Relaxed structures: R-3m PtCoO2(01-12) on I4/mmm Bi2O2Se(101)

4 cells of PtCoO2(01-12) on 3 of Bi2O2Se(101), with [4-3-11] along [1-3-1]; the film is strained by +4.1% and +3.5% in the plane and −2.7% along its normal. The learned potential PET-MAD placed the film on the substrate, for up to three pairs of terminations. DFT then relaxed up to 6 Å on each side of the interface, with the rest of the substrate held and the rest of the film rigid, and the same atoms of each slab alone.

The interface (36 Bi, 20 Co, 76 O, 20 Pt and 18 Se atoms), relaxed in r2SCAN+rVV10:
170
Lattice="-5.8267 -6.4131 0 5.8267 -6.4131 0 0 0 46.08" pbc="T T F"
Bi -0.015 -11.469 6.821
Bi -1.958 -5.056 6.821
Bi 1.927 -5.055 6.821
O -1.944 -10.233 6.997
O 1.941 -10.233 6.997
O -0.001 -3.82 6.997
Se -3.879 -6.99 7.921
Se 0.006 -6.99 7.921
Se 3.89 -6.99 7.921
O -0.001 -10.595 8.8
O -1.943 -4.182 8.8
O 1.942 -4.182 8.8
Bi -1.945 -9.4 9.009
Bi 1.94 -9.4 9.009
Bi -0.003 -2.987 9.009
Bi -0.001 -12.366 10.395
Bi -1.943 -5.953 10.395
Bi 1.941 -5.953 10.395
O -3.884 -4.659 10.68
O 0 -4.659 10.68
O 3.885 -4.659 10.68
Se -3.884 -8.121 11.601
Se 0 -8.121 11.601
Se 3.885 -8.121 11.601
O 0 -11.621 12.526
O -1.942 -5.208 12.526
O 1.942 -5.208 12.526
Bi -1.942 -10.419 12.908
Bi 1.942 -10.419 12.908
Bi 0 -4.006 12.908
Bi -1.942 -6.998 13.995
Bi 1.942 -6.998 13.995
Bi 0 -0.585 13.995
O -3.884 -5.796 14.377
O 0 -5.796 14.377
O 3.885 -5.796 14.377
Se 0 -9.297 15.303
Se -1.942 -2.884 15.303
Se 1.942 -2.884 15.303
O 0 -12.798 16.228
O -1.942 -6.384 16.228
O 1.942 -6.384 16.228
Bi -3.884 -5.182 16.61
Bi 0 -5.182 16.61
Bi 3.885 -5.182 16.61
Bi -1.942 -8.175 17.697
Bi 1.942 -8.175 17.697
Bi 0 -1.762 17.697
O -3.885 -6.973 18.079
O 0 -6.973 18.079
O 3.885 -6.973 18.079
Se 0 -10.473 19.005
Se -1.942 -4.06 19.005
Se 1.942 -4.06 19.005
O -1.942 -7.561 19.93
O 1.942 -7.561 19.93
O 0 -1.148 19.93
Bi -3.884 -6.359 20.312
Bi 0 -6.359 20.312
Bi 3.885 -6.359 20.312
Bi -1.942 -9.351 21.399
Bi 1.942 -9.351 21.399
Bi 0 -2.938 21.399
O -3.884 -8.149 21.781
O 0 -8.149 21.781
O 3.885 -8.149 21.781
Se -1.943 -5.289 22.531
Se -0.042 -11.543 22.784
Se 1.982 -5.13 22.784
O -1.943 -8.654 23.562
O 1.945 -8.744 23.704
O -0.003 -2.332 23.705
Bi -3.911 -7.357 23.883
Bi 0.03 -7.358 23.883
Bi 3.885 -7.561 23.993
Bi -1.942 -10.314 25.034
O -0.161 -9.007 25.571
O 2.103 -2.593 25.571
Bi 1.84 -10.153 25.732
Bi 0.102 -3.739 25.728
O -1.942 -2.698 25.779
Se -1.944 -6.077 26.011
Se -0.06 -12.699 26.278
Se 2.002 -6.288 26.279
Bi -3.692 -7.869 27.543
Bi -0.195 -7.867 27.543
O 1.335 -9.381 27.831
Bi 3.885 -7.688 27.787
O 0.604 -2.967 27.83
O -1.943 -9.238 27.884
O -0.461 -11.044 29.322
O 2.4 -4.631 29.322
O -3.337 -4.67 29.401
O -0.551 -4.67 29.401
Co -1.944 -9.889 29.703
Co 1.039 -9.926 29.708
Co 0.9 -3.513 29.708
Co -1.944 -3.546 29.842
Pt -3.396 -6.569 29.941
Pt -0.492 -6.569 29.941
Pt 2.417 -6.523 29.878
Pt 5.348 -6.523 29.878
O -3.426 -8.662 30.205
O -0.463 -8.662 30.206
O 2.442 -8.65 30.233
O -0.504 -2.237 30.233
O -1.944 -10.301 31.575
O 0.969 -10.298 31.585
O 0.97 -3.885 31.585
O -1.944 -3.882 31.659
Co -0.483 -9.115 32.029
Co 2.422 -2.702 32.029
Co 2.421 -9.097 32.051
Pt -4.867 -5.872 32.119
Pt -1.944 -5.882 32.134
Pt 0.978 -5.872 32.119
Pt 3.883 -5.869 32.109
Co -0.482 -2.684 32.051
O -1.944 -7.907 32.518
O 0.972 -7.901 32.521
O 3.883 -7.897 32.526
O 0.967 -1.488 32.521
O -0.488 -9.571 33.876
O 2.423 -9.569 33.89
O -0.484 -3.156 33.89
O 2.427 -3.158 33.876
Pt -0.487 -11.58 34.338
Co -1.944 -8.372 34.339
Co 0.969 -8.372 34.339
Co 3.883 -8.372 34.339
Pt -3.401 -5.167 34.338
Pt -0.487 -5.167 34.338
Pt 2.426 -5.167 34.338
Co 0.969 -1.959 34.339
O -3.4 -7.188 34.795
O -0.487 -7.188 34.795
O 2.426 -7.188 34.795
O -0.487 -0.775 34.795
O -1.944 -8.843 36.155
O 0.97 -8.843 36.155
O -1.944 -2.43 36.155
O 0.97 -2.43 36.155
Pt 0.969 -10.862 36.566
Co -3.401 -7.659 36.626
Co -0.488 -7.66 36.626
Co 2.426 -7.659 36.626
Pt -1.944 -4.449 36.566
Pt 0.969 -4.449 36.566
Pt 3.882 -4.449 36.566
Co -0.488 -1.246 36.626
O -4.857 -6.472 37.044
O -1.943 -6.473 37.044
O 0.97 -6.472 37.044
O 3.883 -6.472 37.044
O -3.401 -8.095 38.496
O -0.487 -8.095 38.496
O 2.426 -8.095 38.496
O -0.487 -1.682 38.496
Pt -0.488 -10.159 38.793
Co -4.857 -6.801 38.843
Co -1.943 -6.801 38.843
Co 0.97 -6.801 38.843
Co 3.883 -6.801 38.843
Pt -3.401 -3.746 38.793
Pt -0.488 -3.746 38.793
Pt 2.426 -3.746 38.793
O -0.488 -12.093 39.259
O -3.401 -5.68 39.259
O -0.488 -5.68 39.259
O 2.425 -5.68 39.259

The strained slab of R-3m PtCoO2(01-12) alone (20 Co, 40 O and 20 Pt atoms), relaxed in r2SCAN+rVV10:
80
Lattice="-5.8267 -6.4131 0 5.8267 -6.4131 0 0 0 23.04" pbc="T T F"
O -0.491 -11.047 6.589
O -3.404 -4.634 6.589
O -0.491 -4.634 6.589
O 2.423 -4.634 6.589
Co -1.947 -9.935 7.016
Co 0.966 -9.935 7.016
Co -1.947 -3.522 7.016
Co 0.966 -3.522 7.016
Pt -3.404 -6.56 7.075
Pt -0.49 -6.56 7.075
Pt 2.423 -6.56 7.075
Pt 5.336 -6.56 7.075
O -3.404 -8.64 7.384
O -0.491 -8.64 7.384
O 2.423 -8.64 7.384
O -0.491 -2.227 7.384
O -1.947 -10.276 8.821
O 0.966 -10.276 8.821
O -1.947 -3.863 8.821
O 0.966 -3.863 8.821
Co -3.404 -9.075 9.23
Co -0.491 -9.075 9.23
Co 2.423 -9.075 9.23
Co -0.491 -2.662 9.23
Pt -4.861 -5.863 9.295
Pt -1.947 -5.863 9.295
Pt 0.966 -5.863 9.295
Pt 3.88 -5.863 9.295
O -1.947 -7.878 9.702
O 0.966 -7.878 9.702
O 3.879 -7.878 9.702
O 0.966 -1.464 9.702
O -0.491 -9.547 11.069
O 2.423 -9.547 11.069
O -0.491 -3.134 11.069
O 2.423 -3.133 11.069
Pt -0.491 -11.559 11.52
Co -1.947 -8.351 11.522
Co 0.966 -8.351 11.522
Co 3.88 -8.351 11.522
Pt -3.404 -5.146 11.52
Pt -0.491 -5.146 11.52
Pt 2.423 -5.146 11.52
Co 0.966 -1.938 11.522
O -3.403 -7.168 11.977
O -0.49 -7.168 11.977
O 2.423 -7.167 11.977
O -0.49 -0.754 11.977
O -1.947 -8.823 13.337
O 0.966 -8.823 13.337
O -1.947 -2.41 13.337
O 0.966 -2.41 13.337
Pt 0.966 -10.841 13.748
Pt -1.947 -4.428 13.748
Pt 0.966 -4.428 13.748
Pt 3.879 -4.428 13.748
Co -3.404 -7.639 13.809
Co -0.491 -7.639 13.809
Co 2.423 -7.639 13.809
Co -0.491 -1.226 13.809
O -4.86 -6.452 14.226
O -1.947 -6.452 14.226
O 0.967 -6.452 14.226
O 3.88 -6.452 14.226
O -3.404 -8.075 15.678
O -0.491 -8.075 15.678
O 2.423 -8.075 15.678
O -0.491 -1.661 15.678
Pt -0.491 -10.138 15.975
Pt 2.422 -10.138 15.975
Co -4.86 -6.78 16.026
Co -1.946 -6.78 16.026
Co 0.967 -6.78 16.026
Co 3.88 -6.78 16.026
Pt -0.491 -3.725 15.975
Pt 2.422 -3.725 15.975
O -0.491 -12.072 16.441
O -3.404 -5.659 16.441
O -0.491 -5.659 16.441
O 2.422 -5.659 16.441
